Relaxed structures from a DFT study of interstitial O in a stack of orthorhombic Hf0.5Zr0.5O2 between W(001) electrodes with 6.0 more O per nm²

They can include metastable forms and reference structures, such as a clean host or a free molecule. Learned potentials proposed many of the starting structures, and made any amorphous part.

A periodic cell (Hf30O137W78Zr30), relaxed in r2SCAN:
275
Lattice="11.3919 0 0 0.3881 11.6729 0 0.3466 0.543 26.3883" pbc="T T T"
W 11.237 7.595 0.018
W 8.646 9.494 0.044
W 1.512 10.454 0.013
W 10.036 0.455 0.145
W 3.077 1.509 0.063
W 0.56 3.227 0.076
W 9.48 4.917 0.093
W 2.378 5.944 0.058
O 5.605 7.711 0.253
W 7.846 0.066 1.609
W 0.859 0.971 1.58
W 5.282 1.943 1.568
W 9.674 2.697 1.628
W 2.729 3.751 1.572
W 7.144 4.503 1.578
W 4.596 6.43 1.569
W 9.047 7.233 1.623
W 1.992 8.196 1.559
W 6.439 9.113 1.569
W 10.807 9.893 1.593
W 3.872 10.948 1.564
W 11.548 5.438 1.65
W 6.802 6.806 3.147
W 10.052 0.512 3.237
W 3.092 1.467 3.201
W 7.487 2.32 3.201
W 0.506 3.213 3.224
W 4.933 4.148 3.157
W 9.338 4.988 3.204
W 2.36 5.945 3.18
W 11.177 7.711 3.204
W 4.202 8.656 3.151
W 8.616 9.506 3.187
W 1.631 10.434 3.183
W 6.046 11.334 3.168
W 4.567 6.382 4.628
W 0.882 0.997 4.732
W 5.296 1.883 4.742
W 2.715 3.686 4.677
W 7.121 4.551 4.716
W 11.518 5.473 4.742
W 8.965 7.265 4.717
W 2 8.186 4.675
W 6.402 9.065 4.685
W 10.828 9.982 4.722
W 3.851 10.88 4.683
W 9.685 2.769 4.757
W 8.237 11.756 4.775
W 6.723 6.797 6.248
W 3.116 1.397 6.347
W 4.904 4.144 6.303
W 9.294 5.005 6.307
W 2.333 5.936 6.29
W 11.161 7.729 6.301
W 4.176 8.605 6.285
W 8.662 9.543 6.324
W 1.68 10.421 6.308
W 6.042 11.255 6.323
W 10.016 0.61 6.355
W 7.458 2.319 6.367
W 0.512 3.267 6.373
W 4.504 6.408 7.641
W 2.734 3.694 7.675
W 0.834 0.975 7.809
W 8.809 7.207 7.806
W 1.83 8.07 7.79
W 6.468 9.031 7.788
W 10.876 10.1 7.774
W 3.862 10.749 7.767
W 5.42 1.845 7.91
W 7.163 4.621 7.888
W 11.357 5.695 7.939
W 9.724 2.933 7.967
W 8.184 11.508 8.126
O 6.196 0.703 9.311
O 9.89 6.368 9.305
O 8.411 3.853 9.359
O 11.853 11.404 9.351
O 1.721 1.753 9.516
O 2.784 4.231 9.512
O 4.242 6.687 9.541
O 7.767 7.834 9.495
O 10.6 9.062 9.467
O 5.515 9.253 9.5
O 8.889 1.031 9.553
O 6.344 5.209 9.732
O 3.395 10.639 9.703
O 4.912 2.841 9.842
O 1.784 8.206 9.806
O 10.684 2.971 9.879
O 0.669 5.558 9.925
O 8.255 10.477 9.977
Zr 3.691 8.506 10.437
Zr 8.132 5.896 10.455
Zr 10.195 10.822 10.536
Zr 1.091 3.658 10.589
Zr 4.451 4.87 10.577
Zr 11.339 7.419 10.555
Zr 2.126 11.837 10.765
Zr 8.909 2.473 10.922
Zr 7.024 9.165 10.945
Zr 5.257 1.296 11.061
O 7.096 1.893 11.867
O 8.246 4.342 11.939
O 9.793 6.498 11.888
O 3.677 6.688 11.896
O 10.612 9.049 11.935
O 6.23 11.131 11.891
O 0.603 11.196 11.949
O 1.243 1.932 12.02
O 2.88 4.123 11.965
O 5.18 8.79 11.956
O 3.427 0.526 12.072
O 7.295 7.276 12.095
O 2.775 9.661 12.196
O 9.244 0.373 12.263
O 5.598 5.049 12.402
O 1.075 7.382 12.435
O 0.461 4.656 12.472
O 10.044 2.732 12.637
O 8.145 9.708 12.631
O 4.876 2.484 12.735
Hf 2.133 5.777 13.131
Hf 5.356 6.994 13.138
Hf 4.554 10.422 13.135
Hf 9.963 4.735 13.209
Hf 9.159 8.044 13.203
Hf 0.926 9.354 13.158
Hf 7.839 11.693 13.201
Hf 11.076 1.099 13.278
Hf 2.904 2.429 13.264
Hf 6.625 3.511 13.252
O 7.256 1.746 14.427
O 3.654 6.557 14.434
O 5.162 8.748 14.407
O 6.049 11.258 14.411
O 1.195 1.885 14.529
O 2.751 4.069 14.518
O 8.141 4.264 14.482
O 9.668 6.391 14.475
O 10.569 8.874 14.477
O 0.663 11.045 14.457
O 3.372 10.504 14.837
O 6.089 6.126 14.914
O 7.886 8.121 14.925
O 1.621 8.456 14.935
O 9.941 1.136 15.022
O 3.628 1.437 14.975
O 1 5.822 14.963
O 8.504 10.843 14.999
O 5.53 3.519 15.075
O 10.564 3.832 15.05
Zr 5.526 1.466 15.717
Zr 3.489 8.445 15.716
Zr 6.815 9.678 15.7
Zr 1.958 0.325 15.794
Zr 8.864 2.705 15.757
Zr 1.04 3.812 15.806
Zr 4.367 5.031 15.774
Zr 7.944 6.124 15.757
Zr 11.322 7.333 15.77
Zr 10.387 10.781 15.787
O 7.325 1.943 17.005
O 8.215 4.456 17.035
O 9.754 6.632 17.04
O 3.746 6.803 17.02
O 5.283 8.961 16.971
O 10.679 9.116 17.033
O 0.786 11.317 17.015
O 6.172 11.45 16.974
O 1.325 2.139 17.081
O 2.855 4.311 17.095
O 2.828 9.506 17.419
O 3.117 0.413 17.531
O 4.878 2.437 17.513
O 10.023 2.755 17.541
O 0.396 4.82 17.546
O 5.561 5.092 17.513
O 7.308 7.131 17.515
O 1.096 7.408 17.52
O 7.994 9.74 17.475
O 9.763 11.789 17.55
Hf 4.574 10.495 18.245
Hf 7.851 11.758 18.24
Hf 11.096 1.196 18.302
Hf 3.001 2.435 18.337
Hf 6.601 3.504 18.261
Hf 9.884 4.769 18.309
Hf 5.42 7.082 18.292
Hf 9.02 8.174 18.293
Hf 0.963 9.43 18.27
Hf 2.107 5.839 18.352
O 7.219 1.751 19.549
O 5.12 8.755 19.511
O 0.647 11.081 19.52
O 6.072 11.237 19.516
O 1.201 1.879 19.638
O 8.107 4.234 19.568
O 9.599 6.424 19.611
O 3.641 6.538 19.593
O 10.537 8.911 19.559
O 2.658 4.057 19.664
O 9.934 1.203 20.038
O 3.665 1.442 20.038
O 5.407 3.512 19.959
O 10.576 3.826 20.027
O 6.069 6.151 20.038
O 7.858 8.189 20.034
O 1.603 8.458 19.978
O 3.366 10.489 19.959
O 8.503 10.825 19.983
O 0.948 5.846 20.095
Zr 5.548 1.458 20.789
Zr 8.858 2.728 20.849
Zr 11.27 7.392 20.842
Zr 3.451 8.493 20.834
Zr 6.813 9.726 20.841
Zr 10.349 10.834 20.77
Zr 2.37 11.999 20.83
Zr 4.364 4.978 20.884
Zr 7.879 6.183 20.902
Zr 0.969 3.819 20.983
O 0.774 11.277 22.049
O 8.196 4.509 22.145
O 5.258 9.034 22.055
O 10.651 9.22 22.131
O 6.191 11.504 22.101
O 7.357 1.994 22.2
O 9.778 6.671 22.243
O 3.706 6.837 22.186
O 1.336 2.122 22.294
O 2.852 4.339 22.298
O 4.928 2.595 22.399
O 10.212 2.95 22.466
O 5.674 5.156 22.473
O 1.161 7.617 22.474
O 2.807 9.6 22.495
O 8.103 9.864 22.507
O 9.763 12.015 22.471
O 3.579 12.122 22.515
O 11.802 5.014 22.629
O 7.302 7.313 22.605
Hf 11.038 1.199 23.233
Hf 3.171 2.393 23.346
Hf 2.081 6.065 23.338
Hf 0.934 9.602 23.33
Hf 6.582 3.555 23.393
Hf 9.847 4.811 23.406
Hf 5.412 7.078 23.398
Hf 9.099 8.303 23.393
Hf 4.596 10.518 23.375
Hf 7.868 11.806 23.405
O 4.818 8.667 24.479
O 8.247 3.801 24.644
O 10.82 8.732 24.629
O 6.226 10.997 24.613
O 0.881 11.356 24.599
O 5.05 3.716 24.744
O 3.65 6.017 24.734
O 3.96 1.218 24.831
O 9.007 6.373 24.815
O 6.961 1.601 24.898
O 10.224 1.861 24.899
O 9.093 11.05 24.851
O 2.06 3.053 24.976
O 6.297 6.103 24.994
O 1.431 7.166 25.038
O 3.163 10.292 25.025
O 11.02 4.646 25.096
O 8.034 8.706 25.078
W 7.536 7.146 26.171
W 5.238 4.747 26.335
W 4.301 9.358 26.32
W 6.404 11.984 26.332
W 7.836 2.855 26.379

A periodic cell (Hf30O137W78Zr30), relaxed in r2SCAN:
275
Lattice="11.3919 0 0 0.3881 11.6729 0 0.3466 0.543 26.3883" pbc="T T T"
W 9.909 0.401 0.117
W 3.004 1.432 0.083
W 0.523 3.098 0.081
W 2.266 5.886 0.094
W 4.019 8.731 0.104
W 8.498 9.486 0.057
O 7.924 5.914 0.259
W 7.722 0.081 1.606
W 0.738 0.902 1.579
W 5.173 1.968 1.567
W 9.557 2.669 1.6
W 2.615 3.707 1.589
W 7.002 4.552 1.562
W 11.409 5.397 1.619
W 4.425 6.422 1.605
W 8.885 7.241 1.597
W 1.868 8.169 1.57
W 6.287 9.168 1.593
W 10.7 9.87 1.562
W 3.741 10.932 1.593
W 9.939 0.495 3.22
W 2.984 1.449 3.203
W 7.379 2.324 3.185
W 0.398 3.186 3.208
W 4.824 4.142 3.157
W 9.217 4.98 3.174
W 2.235 5.922 3.2
W 6.647 6.842 3.151
W 11.053 7.691 3.172
W 4.085 8.648 3.188
W 8.506 9.506 3.175
W 1.52 10.4 3.189
W 5.936 11.345 3.184
W 0.773 0.977 4.727
W 5.198 1.887 4.742
W 9.585 2.763 4.739
W 2.604 3.668 4.686
W 7.016 4.559 4.699
W 11.409 5.457 4.729
W 4.443 6.368 4.654
W 8.847 7.258 4.69
W 1.882 8.166 4.683
W 6.296 9.07 4.703
W 10.716 9.968 4.701
W 3.748 10.872 4.69
W 8.136 11.76 4.773
W 9.92 0.602 6.342
W 3.022 1.385 6.34
W 4.803 4.132 6.311
W 9.197 5.001 6.285
W 2.226 5.916 6.296
W 6.613 6.789 6.255
W 11.051 7.728 6.278
W 4.073 8.602 6.309
W 8.562 9.541 6.319
W 1.576 10.412 6.303
W 5.948 11.249 6.332
W 7.367 2.318 6.359
W 0.417 3.259 6.359
W 4.406 6.402 7.65
W 2.643 3.66 7.692
W 0.741 0.97 7.796
W 8.726 7.201 7.79
W 1.723 8.033 7.794
W 6.391 9.024 7.794
W 10.784 10.081 7.761
W 3.768 10.766 7.756
W 5.349 1.839 7.918
W 7.094 4.611 7.886
W 11.269 5.71 7.935
W 9.658 2.937 7.953
W 8.123 11.514 8.122
O 6.155 0.709 9.312
O 8.368 3.856 9.349
O 9.83 6.389 9.291
O 11.805 11.438 9.348
O 8.845 1.041 9.54
O 1.685 1.785 9.485
O 2.743 4.264 9.512
O 7.712 7.835 9.486
O 10.575 9.068 9.462
O 5.475 9.26 9.528
O 4.222 6.689 9.555
O 6.312 5.195 9.745
O 3.336 10.63 9.693
O 1.761 8.187 9.805
O 4.855 2.835 9.853
O 10.653 2.98 9.869
O 0.594 5.547 9.918
O 8.225 10.486 9.98
Zr 8.096 5.898 10.458
Zr 3.669 8.506 10.45
Zr 10.168 10.827 10.534
Zr 1.059 3.669 10.594
Zr 4.422 4.868 10.585
Zr 11.313 7.416 10.552
Zr 2.107 11.87 10.743
Zr 8.899 2.475 10.918
Zr 7.005 9.167 10.947
Zr 5.247 1.3 11.072
O 7.089 1.895 11.868
O 8.24 4.343 11.932
O 9.778 6.5 11.876
O 3.669 6.693 11.91
O 10.61 9.056 11.927
O 6.22 11.134 11.902
O 0.607 11.201 11.936
O 1.24 1.944 12.012
O 2.871 4.127 11.968
O 5.172 8.787 11.974
O 3.415 0.528 12.064
O 7.289 7.279 12.095
O 2.782 9.652 12.206
O 9.244 0.381 12.256
O 5.592 5.053 12.408
O 1.065 7.38 12.435
O 0.463 4.666 12.473
O 10.046 2.734 12.632
O 8.146 9.712 12.622
O 4.876 2.491 12.742
Hf 2.137 5.785 13.14
Hf 5.357 6.995 13.148
Hf 0.931 9.357 13.149
Hf 4.556 10.423 13.143
Hf 9.962 4.74 13.201
Hf 9.164 8.051 13.198
Hf 7.84 11.694 13.2
Hf 11.085 1.102 13.272
Hf 2.907 2.435 13.264
Hf 6.627 3.518 13.252
O 7.269 1.749 14.424
O 5.177 8.752 14.432
O 0.675 11.046 14.445
O 6.063 11.258 14.424
O 1.212 1.88 14.525
O 2.768 4.07 14.521
O 8.157 4.266 14.472
O 9.68 6.396 14.458
O 3.669 6.557 14.452
O 10.586 8.874 14.467
O 3.392 10.508 14.845
O 6.113 6.13 14.911
O 7.903 8.131 14.925
O 1.652 8.466 14.928
O 9.957 1.137 15.014
O 3.654 1.445 14.975
O 10.588 3.839 15.041
O 1.022 5.825 14.963
O 8.523 10.846 14.988
O 5.555 3.523 15.082
Zr 5.554 1.466 15.724
Zr 8.888 2.708 15.743
Zr 3.51 8.452 15.739
Zr 6.836 9.685 15.712
Zr 1.996 0.333 15.797
Zr 1.064 3.817 15.805
Zr 4.404 5.04 15.786
Zr 7.968 6.133 15.753
Zr 11.353 7.342 15.758
Zr 10.405 10.785 15.777
O 7.368 1.941 17.003
O 8.255 4.457 17.019
O 9.788 6.639 17.001
O 3.793 6.816 17.047
O 5.329 8.966 17.022
O 10.72 9.119 17.014
O 0.822 11.32 17.001
O 6.211 11.459 16.996
O 1.373 2.142 17.078
O 2.9 4.319 17.1
O 2.878 9.526 17.43
O 3.166 0.415 17.535
O 4.926 2.452 17.507
O 10.074 2.755 17.517
O 0.452 4.833 17.537
O 5.611 5.109 17.518
O 7.35 7.138 17.52
O 1.144 7.417 17.508
O 8.046 9.753 17.46
O 9.808 11.789 17.551
Hf 6.653 3.513 18.248
Hf 1.007 9.449 18.248
Hf 11.142 1.197 18.291
Hf 3.054 2.447 18.328
Hf 9.942 4.77 18.271
Hf 5.467 7.099 18.332
Hf 9.07 8.184 18.271
Hf 4.629 10.507 18.287
Hf 7.9 11.749 18.256
Hf 2.17 5.857 18.358
O 7.283 1.758 19.547
O 9.672 6.442 19.526
O 10.606 8.929 19.53
O 0.718 11.095 19.51
O 6.145 11.214 19.548
O 1.255 1.893 19.633
O 8.174 4.249 19.55
O 3.701 6.521 19.627
O 5.164 8.747 19.609
O 2.725 4.05 19.675
O 5.477 3.522 19.946
O 1.699 8.48 19.942
O 9.987 1.203 20.019
O 3.746 1.445 20.01
O 10.644 3.847 19.996
O 7.918 8.205 20.019
O 3.438 10.509 19.998
O 8.564 10.823 20.004
O 1.013 5.85 20.084
O 6.14 6.154 20.057
Zr 5.624 1.455 20.785
Zr 8.933 2.736 20.833
Zr 8.003 6.179 20.833
Zr 11.355 7.424 20.794
Zr 10.416 10.843 20.773
Zr 2.447 12.041 20.822
Zr 4.455 4.97 20.895
Zr 3.485 8.522 20.9
Zr 6.903 9.719 20.941
Zr 1.035 3.811 20.968
O 0.866 11.302 22.028
O 8.303 4.511 22.125
O 9.85 6.693 22.07
O 10.747 9.213 22.1
O 6.31 11.545 22.12
O 7.47 2.019 22.215
O 1.487 2.143 22.287
O 2.95 4.366 22.329
O 3.829 6.874 22.253
O 5.347 9.077 22.267
O 5.029 2.631 22.357
O 10.374 2.928 22.381
O 1.313 7.654 22.41
O 3.335 0.517 22.501
O 5.775 5.173 22.491
O 2.909 9.676 22.525
O 9.873 12.018 22.485
O 0.523 5.058 22.605
O 7.425 7.312 22.559
O 8.217 9.875 22.552
Hf 11.164 1.223 23.221
Hf 9.986 4.859 23.294
Hf 2.168 6.088 23.338
Hf 5.598 7.084 23.338
Hf 1.005 9.614 23.298
Hf 3.319 2.454 23.391
Hf 6.668 3.553 23.422
Hf 9.224 8.235 23.448
Hf 7.989 11.825 23.429
Hf 4.632 10.678 23.457
O 9.601 6.397 24.537
O 10.916 8.822 24.596
O 6.343 10.993 24.613
O 1.039 11.329 24.565
O 4.976 3.686 24.658
O 8.287 3.911 24.701
O 4.085 1.136 24.858
O 6.974 1.682 24.852
O 10.308 1.83 24.868
O 3.609 5.904 24.85
O 5.373 8.426 24.944
O 9.209 11.126 24.928
O 2.063 2.893 24.999
O 6.281 6.06 24.975
O 1.407 7.136 25.013
O 3.325 10.127 25.023
O 11.081 4.467 25.058
O 8.056 8.653 25.077
W 5.112 4.775 26.255
W 9.874 5.368 26.313
W 6.719 7.577 26.264
W 6.274 12.011 26.31
W 7.731 2.907 26.382
W 11.53 8.12 26.38
W 1.866 10.925 26.376

A periodic cell (Hf30O137W78Zr30), relaxed in r2SCAN:
275
Lattice="11.3919 0 0 0.3881 11.6729 0 0.3466 0.543 26.3883" pbc="T T T"
W 7.249 2.247 0.029
W 6.656 6.868 0.018
W 8.445 9.492 0.049
W 9.906 0.442 0.138
W 2.925 1.507 0.124
W 0.397 3.184 0.068
W 2.286 5.933 0.086
W 4.098 8.742 0.054
O 10.13 6.227 0.151
W 7.694 0.075 1.607
W 0.708 0.937 1.587
W 5.137 1.98 1.593
W 9.537 2.686 1.606
W 2.582 3.73 1.589
W 6.964 4.581 1.577
W 11.398 5.426 1.599
W 4.442 6.461 1.587
W 8.871 7.209 1.574
W 1.935 8.209 1.613
W 6.271 9.137 1.568
W 10.66 9.903 1.586
W 3.723 10.945 1.61
W 6.654 6.843 3.144
W 9.913 0.515 3.226
W 2.949 1.464 3.217
W 7.352 2.325 3.196
W 0.366 3.209 3.192
W 4.792 4.161 3.171
W 9.183 4.985 3.16
W 2.221 5.931 3.182
W 11.063 7.716 3.158
W 4.095 8.665 3.186
W 8.489 9.504 3.177
W 1.508 10.43 3.175
W 5.909 11.351 3.183
W 0.752 0.996 4.735
W 9.565 2.774 4.741
W 2.586 3.689 4.681
W 6.996 4.559 4.715
W 11.39 5.473 4.71
W 4.432 6.385 4.653
W 8.842 7.264 4.681
W 1.876 8.175 4.691
W 6.287 9.079 4.7
W 10.699 9.977 4.706
W 3.728 10.883 4.699
W 5.175 1.893 4.751
W 8.12 11.765 4.775
W 9.902 0.611 6.347
W 3.005 1.4 6.348
W 4.793 4.147 6.314
W 9.186 5.013 6.279
W 2.213 5.931 6.282
W 6.606 6.799 6.257
W 11.041 7.735 6.268
W 4.063 8.616 6.308
W 8.551 9.546 6.318
W 1.563 10.424 6.297
W 5.931 11.259 6.333
W 7.352 2.328 6.36
W 0.403 3.275 6.354
W 4.39 6.41 7.648
W 2.634 3.684 7.682
W 0.722 0.976 7.805
W 8.72 7.204 7.79
W 1.712 8.034 7.799
W 6.384 9.039 7.797
W 10.776 10.084 7.76
W 3.752 10.776 7.754
W 5.337 1.852 7.925
W 9.656 2.944 7.949
W 7.091 4.621 7.895
W 11.27 5.715 7.93
W 8.107 11.508 8.125
O 6.145 0.706 9.309
O 8.372 3.861 9.349
O 9.833 6.388 9.284
O 11.797 11.433 9.347
O 8.837 1.039 9.54
O 1.674 1.77 9.49
O 2.745 4.248 9.512
O 7.717 7.83 9.494
O 10.574 9.062 9.454
O 5.478 9.258 9.53
O 4.215 6.685 9.552
O 6.315 5.201 9.749
O 3.337 10.626 9.691
O 1.762 8.189 9.804
O 4.865 2.835 9.856
O 10.654 2.976 9.862
O 0.597 5.541 9.914
O 8.225 10.485 9.981
Zr 8.104 5.895 10.461
Zr 11.317 7.41 10.549
Zr 3.672 8.505 10.451
Zr 10.166 10.821 10.536
Zr 1.06 3.664 10.595
Zr 4.425 4.865 10.587
Zr 2.112 11.861 10.751
Zr 8.903 2.47 10.917
Zr 7.011 9.16 10.951
Zr 5.252 1.296 11.076
O 7.095 1.89 11.87
O 8.247 4.337 11.935
O 9.786 6.492 11.873
O 3.677 6.686 11.909
O 10.616 9.049 11.919
O 6.227 11.129 11.9
O 0.609 11.195 11.935
O 1.249 1.937 12.017
O 2.878 4.121 11.969
O 5.178 8.779 11.97
O 3.423 0.523 12.062
O 7.297 7.272 12.098
O 2.788 9.65 12.199
O 9.25 0.379 12.254
O 5.597 5.043 12.406
O 1.073 7.372 12.43
O 0.47 4.661 12.469
O 10.059 2.728 12.624
O 8.157 9.707 12.618
O 4.883 2.485 12.745
Hf 2.145 5.779 13.14
Hf 5.366 6.985 13.148
Hf 0.937 9.35 13.145
Hf 4.567 10.415 13.143
Hf 9.972 4.73 13.202
Hf 9.173 8.043 13.196
Hf 7.849 11.69 13.201
Hf 11.095 1.096 13.275
Hf 2.915 2.429 13.269
Hf 6.635 3.511 13.258
O 7.278 1.741 14.426
O 5.185 8.743 14.423
O 0.683 11.038 14.442
O 6.073 11.249 14.42
O 1.224 1.87 14.532
O 2.777 4.061 14.524
O 8.171 4.254 14.478
O 9.692 6.387 14.454
O 3.68 6.547 14.45
O 10.598 8.865 14.458
O 3.402 10.502 14.84
O 6.127 6.118 14.905
O 7.916 8.12 14.918
O 1.666 8.457 14.917
O 9.966 1.133 15.01
O 3.668 1.438 14.978
O 10.604 3.83 15.038
O 1.033 5.814 14.96
O 8.538 10.84 14.982
O 5.563 3.514 15.084
Zr 5.567 1.458 15.73
Zr 3.522 8.444 15.735
Zr 6.852 9.677 15.707
Zr 2.014 0.324 15.803
Zr 8.905 2.702 15.753
Zr 1.077 3.807 15.813
Zr 4.413 5.03 15.787
Zr 7.982 6.12 15.752
Zr 11.367 7.334 15.752
Zr 10.417 10.782 15.776
O 7.383 1.938 17.006
O 8.273 4.451 17.03
O 9.807 6.626 16.998
O 3.81 6.808 17.044
O 5.34 8.962 16.999
O 10.737 9.111 17
O 0.836 11.316 16.997
O 6.23 11.449 16.988
O 1.393 2.135 17.09
O 2.916 4.309 17.104
O 2.892 9.526 17.421
O 3.185 0.41 17.541
O 4.945 2.44 17.523
O 10.098 2.748 17.519
O 0.47 4.826 17.539
O 5.627 5.093 17.512
O 7.364 7.134 17.501
O 1.164 7.409 17.493
O 8.066 9.746 17.451
O 9.829 11.788 17.547
Hf 1.018 9.446 18.237
Hf 11.17 1.189 18.302
Hf 3.074 2.432 18.344
Hf 6.671 3.506 18.26
Hf 9.963 4.761 18.282
Hf 5.486 7.087 18.317
Hf 9.09 8.172 18.258
Hf 4.645 10.494 18.28
Hf 7.921 11.746 18.25
Hf 2.184 5.853 18.358
O 7.303 1.747 19.547
O 9.685 6.431 19.53
O 10.622 8.924 19.51
O 0.738 11.085 19.503
O 6.166 11.211 19.528
O 8.198 4.233 19.567
O 3.72 6.517 19.628
O 5.174 8.741 19.558
O 1.286 1.878 19.654
O 2.753 4.044 19.678
O 1.714 8.469 19.918
O 10.013 1.2 20.022
O 3.768 1.441 20.042
O 5.502 3.514 19.966
O 10.674 3.838 20.007
O 6.164 6.137 20.034
O 7.937 8.186 19.99
O 3.464 10.501 20.012
O 8.592 10.816 19.994
O 1.031 5.839 20.079
Zr 5.65 1.447 20.794
Zr 8.961 2.722 20.844
Zr 8.009 6.163 20.84
Zr 11.372 7.427 20.784
Zr 10.452 10.828 20.771
Zr 4.477 4.971 20.902
Zr 3.498 8.505 20.876
Zr 6.93 9.709 20.887
Zr 2.484 12.026 20.874
Zr 1.077 3.795 20.966
O 0.881 11.281 22.027
O 9.888 6.691 22.079
O 5.359 9.044 22.139
O 10.755 9.202 22.08
O 6.311 11.514 22.095
O 7.479 2.014 22.205
O 8.317 4.498 22.164
O 3.844 6.86 22.249
O 1.505 2.135 22.302
O 2.989 4.347 22.338
O 5.063 2.615 22.396
O 10.382 2.938 22.398
O 1.312 7.629 22.389
O 5.797 5.185 22.494
O 7.405 7.337 22.494
O 2.914 9.613 22.539
O 8.202 9.868 22.544
O 9.877 12.013 22.474
O 3.342 0.482 22.582
O 0.581 5.055 22.608
Hf 11.172 1.205 23.22
Hf 10.057 4.878 23.267
Hf 2.211 6.096 23.334
Hf 5.604 7.131 23.344
Hf 0.991 9.571 23.347
Hf 3.341 2.43 23.427
Hf 6.677 3.564 23.409
Hf 9.171 8.222 23.435
Hf 4.667 10.522 23.427
Hf 7.982 11.815 23.397
O 9.207 6.315 24.442
O 0.993 11.35 24.528
O 10.825 8.793 24.557
O 6.324 11.043 24.587
O 5.041 3.742 24.661
O 5.047 8.61 24.679
O 6.999 1.748 24.813
O 10.288 1.816 24.866
O 8.27 4.014 24.89
O 3.613 5.868 24.88
O 9.137 11.092 24.904
O 4.151 1.229 24.971
O 2.061 2.917 25.017
O 10.987 4.49 25.045
O 6.285 6.176 25.008
O 1.526 7.284 24.978
O 3.288 10.312 25.04
O 7.973 8.611 25.079
W 9.285 5.25 26.195
W 5.111 4.803 26.277
W 1.854 10.808 26.279
W 6.147 11.994 26.297
W 11.712 8.4 26.356
